Relaxed surfaces of Ca2Ni12As7 (P-6)

Miller indices refer to the conventional cell with roughly a = 9.4 Å, c = 3.8 Å. A slab's termination, or an adsorbate's site, needn't be the most stable one. Unless it was free, the lattice is the bulk crystal's, which may come from another functional.

A (10-10) slab (14 As, 4 Ca and 24 Ni atoms), relaxed in r2SCAN with the first 21 atoms held:
42
Lattice="3.7967 0 0 0 9.329 0 0 0 29.8653" pbc="T T F"
As 0 3.135 6.217
As 0 0.029 6.722
Ni 1.898 1.355 6.7
Ni 1.898 8.163 6.944
Ni 0 5.292 7.074
Ni 1.898 3.702 7.571
As 1.898 6.101 8.026
Ni 0 1.918 8.226
Ni 0 7.55 8.376
Ni 1.898 0.114 9.188
As 1.898 2.405 9.584
Ca 0 4.664 9.89
Ni 1.898 7.124 10.231
As 0 8.519 10.475
Ni 0 1.512 10.711
Ni 1.898 3.14 11.849
As 1.898 5.556 12.008
Ni 0 6.951 12.21
Ca 1.898 0 12.583
As 0 2.231 12.936
Ni 0 4.541 13.026
As 0 7.915 14.344
Ni 1.898 6.079 14.372
Ni 1.898 3.151 14.522
Ni 0 0.876 14.844
As 0 4.655 15.271
Ni 1.898 8.403 15.674
As 1.898 1.394 16.155
Ni 0 6.674 16.295
Ni 0 2.782 16.539
Ni 1.898 4.764 16.935
As 1.898 7.04 17.676
Ca 0 9.317 17.982
Ni 1.898 2.463 18.329
As 0 3.914 18.547
Ni 0 6.225 18.817
Ni 0 2.156 19.995
Ni 1.898 7.701 19.982
As 1.898 0.937 20.303
Ca 1.898 4.569 20.725
Ni 0 9.106 20.803
As 0 6.828 21.076

A (10-10) slab (14 As, 4 Ca and 24 Ni atoms), relaxed in r2SCAN with the first 21 atoms held:
42
Lattice="3.7967 0 0 0 9.329 0 0 0 29.8653" pbc="T T F"
As 0 6.817 6.295
Ni 0 9.096 6.57
Ca 1.898 4.56 6.654
As 1.898 0.927 7.071
Ni 0 2.145 7.38
Ni 1.898 7.692 7.388
Ni 0 6.211 8.553
As 0 3.898 8.832
Ni 1.898 2.447 9.05
Ca 0 9.312 9.391
As 1.898 7.035 9.69
Ni 1.898 4.75 10.405
Ni 0 2.777 10.857
Ni 0 6.675 11.07
As 1.898 1.389 11.227
Ni 1.898 8.395 11.696
As 0 4.664 12.089
Ni 0 0.865 12.536
Ni 1.898 3.163 12.857
Ni 1.898 6.08 13.005
As 0 7.908 13.026
Ni 0 4.555 14.34
As 0 2.238 14.417
Ca 1.898 9.327 14.786
Ni 0 6.971 15.194
As 1.898 5.567 15.364
Ni 1.898 3.157 15.514
Ni 0 1.525 16.622
As 0 8.544 16.923
Ni 1.898 7.076 17.184
Ca 0 4.663 17.474
As 1.898 2.4 17.771
Ni 1.898 0.107 18.18
Ni 0 7.526 19.001
Ni 0 1.89 19.125
As 1.898 6.077 19.365
Ni 1.898 3.68 19.794
Ni 0 5.263 20.305
Ni 1.898 8.151 20.426
As 0 0.015 20.647
Ni 1.898 1.343 20.664
As 0 3.099 21.144

A (10-10) slab with H added as an adsorbate (28 As, 8 Ca, 1 H and 48 Ni atoms), relaxed in r2SCAN with the first 42 atoms held:
85
Lattice="7.5935 0 0 0 9.329 0 0 0 29.8653" pbc="T T F"
As 0 3.135 6.217
As 3.797 3.135 6.217
As 0 0.029 6.722
As 3.797 0.029 6.722
Ni 1.898 1.355 6.7
Ni 5.695 1.355 6.7
Ni 1.898 8.163 6.944
Ni 5.695 8.163 6.944
Ni 0 5.292 7.074
Ni 3.797 5.292 7.074
Ni 1.898 3.702 7.571
Ni 5.695 3.702 7.571
As 1.898 6.101 8.026
As 5.695 6.101 8.026
Ni 0 1.918 8.226
Ni 3.797 1.918 8.226
Ni 0 7.55 8.376
Ni 3.797 7.55 8.376
Ni 1.898 0.114 9.188
Ni 5.695 0.114 9.188
As 1.898 2.405 9.584
As 5.695 2.405 9.584
Ca 0 4.664 9.89
Ca 3.797 4.664 9.89
Ni 1.898 7.124 10.231
Ni 5.695 7.124 10.231
As 0 8.519 10.475
As 3.797 8.519 10.475
Ni 0 1.512 10.711
Ni 3.797 1.512 10.711
Ni 1.898 3.14 11.849
Ni 5.695 3.14 11.849
As 1.898 5.556 12.008
As 5.695 5.556 12.008
Ni 0 6.951 12.21
Ni 3.797 6.951 12.21
Ca 1.898 0 12.583
Ca 5.695 0 12.583
As 0 2.231 12.936
As 3.797 2.231 12.936
Ni 0 4.541 13.026
Ni 3.797 4.541 13.026
As 0 7.916 14.339
As 3.797 7.921 14.344
Ni 1.902 6.079 14.37
Ni 5.691 6.079 14.37
Ni 1.898 3.153 14.52
Ni 5.696 3.153 14.52
Ni 0 0.873 14.84
Ni 3.797 0.885 14.851
As 0 4.661 15.269
As 3.797 4.651 15.276
Ni 1.897 8.406 15.669
Ni 5.697 8.406 15.669
As 1.896 1.399 16.157
As 5.697 1.399 16.157
Ni 0 6.676 16.29
Ni 3.797 6.674 16.29
Ni 0 2.783 16.524
Ni 3.797 2.788 16.561
Ni 1.893 4.767 16.939
Ni 5.7 4.767 16.939
As 1.895 7.046 17.671
As 5.699 7.046 17.671
Ca 0 0.011 18.009
Ca 3.797 9.31 17.965
Ni 1.877 2.462 18.345
Ni 5.717 2.462 18.345
As 0 3.897 18.533
As 3.797 3.92 18.575
Ni 0 6.195 18.8
Ni 3.797 6.221 18.811
Ni 3.797 2.149 19.985
Ni 1.904 7.72 19.962
Ni 5.69 7.72 19.962
Ni 0 2.307 20.221
As 1.892 0.931 20.254
As 5.701 0.931 20.254
Ca 1.865 4.566 20.788
Ca 5.729 4.566 20.788
Ni 0 9.131 20.803
Ni 3.797 9.11 20.783
As 0 6.866 21.027
As 3.797 6.827 21.064
H 0 3.338 21.422

A (10-10) slab with CH3 added as an adsorbate (28 As, 1 C, 8 Ca, 3 H and 48 Ni atoms), relaxed in r2SCAN with the first 42 atoms held:
88
Lattice="7.5935 0 0 0 9.329 0 0 0 29.8653" pbc="T T F"
As 0 3.135 6.217
As 3.797 3.135 6.217
As 0 0.029 6.722
As 3.797 0.029 6.722
Ni 1.898 1.355 6.7
Ni 5.695 1.355 6.7
Ni 1.898 8.163 6.944
Ni 5.695 8.163 6.944
Ni 0 5.292 7.074
Ni 3.797 5.292 7.074
Ni 1.898 3.702 7.571
Ni 5.695 3.702 7.571
As 1.898 6.101 8.026
As 5.695 6.101 8.026
Ni 0 1.918 8.226
Ni 3.797 1.918 8.226
Ni 0 7.55 8.376
Ni 3.797 7.55 8.376
Ni 1.898 0.114 9.188
Ni 5.695 0.114 9.188
As 1.898 2.405 9.584
As 5.695 2.405 9.584
Ca 0 4.664 9.89
Ca 3.797 4.664 9.89
Ni 1.898 7.124 10.231
Ni 5.695 7.124 10.231
As 0 8.519 10.475
As 3.797 8.519 10.475
Ni 0 1.512 10.711
Ni 3.797 1.512 10.711
Ni 1.898 3.14 11.849
Ni 5.695 3.14 11.849
As 1.898 5.556 12.008
As 5.695 5.556 12.008
Ni 0 6.951 12.21
Ni 3.797 6.951 12.21
Ca 1.898 0 12.583
Ca 5.695 0 12.583
As 0 2.231 12.936
As 3.797 2.231 12.936
Ni 0 4.541 13.026
Ni 3.797 4.541 13.026
As 0 7.914 14.338
As 3.797 7.919 14.343
Ni 1.901 6.075 14.368
Ni 5.693 6.075 14.368
Ni 1.899 3.155 14.522
Ni 5.694 3.155 14.522
Ni 0 0.873 14.839
Ni 3.797 0.885 14.849
As 3.797 4.643 15.276
As 0 4.65 15.271
Ni 1.896 8.399 15.666
Ni 5.697 8.399 15.666
As 1.895 1.395 16.155
As 5.698 1.395 16.155
Ni 0 6.669 16.288
Ni 3.797 6.666 16.287
Ni 0 2.778 16.539
Ni 3.797 2.78 16.565
Ni 1.89 4.761 16.926
Ni 5.703 4.761 16.926
As 1.894 7.034 17.666
As 5.7 7.034 17.666
Ca 0 0.005 17.994
Ca 3.797 9.303 17.951
Ni 1.878 2.459 18.349
Ni 5.716 2.459 18.349
As 0 3.881 18.559
As 3.797 3.915 18.573
Ni 0 6.178 18.802
Ni 3.797 6.215 18.81
Ni 1.907 7.715 19.95
Ni 5.686 7.715 19.95
Ni 3.797 2.148 19.992
As 1.895 0.913 20.225
As 5.698 0.913 20.225
Ni 0 2.329 20.274
Ca 1.864 4.553 20.788
Ca 5.729 4.553 20.788
Ni 0 9.13 20.776
Ni 3.797 9.102 20.777
As 0 6.885 21.019
As 3.797 6.82 21.064
C 0 3.216 22.123
H 0 4.3 22.381
H 0.861 2.808 22.669
H 6.733 2.808 22.669

A (10-10) slab with CH3 added as an adsorbate (28 As, 1 C, 8 Ca, 3 H and 48 Ni atoms), relaxed in r2SCAN with the first 42 atoms held:
88
Lattice="7.5935 0 0 0 9.329 0 0 0 29.8653" pbc="T T F"
As 0 6.817 6.295
As 3.797 6.817 6.295
Ni 0 9.096 6.57
Ni 3.797 9.096 6.57
Ca 1.898 4.56 6.654
Ca 5.695 4.56 6.654
As 1.898 0.927 7.071
As 5.695 0.927 7.071
Ni 0 2.145 7.38
Ni 3.797 2.145 7.38
Ni 1.898 7.692 7.388
Ni 5.695 7.692 7.388
Ni 0 6.211 8.553
Ni 3.797 6.211 8.553
As 0 3.898 8.832
As 3.797 3.898 8.832
Ni 1.898 2.447 9.05
Ni 5.695 2.447 9.05
Ca 0 9.312 9.391
Ca 3.797 9.312 9.391
As 1.898 7.035 9.69
As 5.695 7.035 9.69
Ni 1.898 4.75 10.405
Ni 5.695 4.75 10.405
Ni 0 2.777 10.857
Ni 3.797 2.777 10.857
Ni 0 6.675 11.07
Ni 3.797 6.675 11.07
As 1.898 1.389 11.227
As 5.695 1.389 11.227
Ni 1.898 8.395 11.696
Ni 5.695 8.395 11.696
As 0 4.664 12.089
As 3.797 4.664 12.089
Ni 0 0.865 12.536
Ni 3.797 0.865 12.536
Ni 1.898 3.163 12.857
Ni 5.695 3.163 12.857
Ni 1.898 6.08 13.005
Ni 5.695 6.08 13.005
As 0 7.908 13.026
As 3.797 7.908 13.026
Ni 0 4.554 14.339
Ni 3.797 4.555 14.339
As 0 2.237 14.42
As 3.797 2.238 14.42
Ca 1.896 0.001 14.783
Ca 5.697 0.001 14.783
Ni 0 6.972 15.193
Ni 3.797 6.97 15.188
As 1.898 5.563 15.36
As 5.695 5.563 15.36
Ni 1.896 3.155 15.516
Ni 5.697 3.155 15.516
Ni 0 1.533 16.636
Ni 3.797 1.531 16.629
As 0 8.547 16.919
As 3.797 8.545 16.906
Ni 1.896 7.078 17.166
Ni 5.698 7.078 17.166
Ca 0 4.664 17.467
Ca 3.797 4.659 17.471
As 1.896 2.405 17.781
As 5.697 2.405 17.781
Ni 1.91 0.107 18.166
Ni 5.683 0.107 18.166
Ni 0 7.527 18.993
Ni 3.797 7.523 18.983
Ni 0 1.801 19.146
Ni 3.797 1.929 19.132
As 1.914 6.082 19.345
As 5.679 6.082 19.345
Ni 1.913 3.696 19.816
Ni 5.68 3.696 19.816
Ni 0 5.319 20.286
Ni 3.797 5.278 20.322
Ni 1.892 8.145 20.417
Ni 5.702 8.145 20.417
As 3.797 0.006 20.578
Ni 1.907 1.318 20.638
Ni 5.687 1.318 20.638
As 0 9.316 20.735
As 0 3.163 21.04
As 3.797 3.106 21.17
C 0 2.939 23.001
H 0 1.882 23.251
H 0.897 3.424 23.381
H 6.697 3.424 23.381
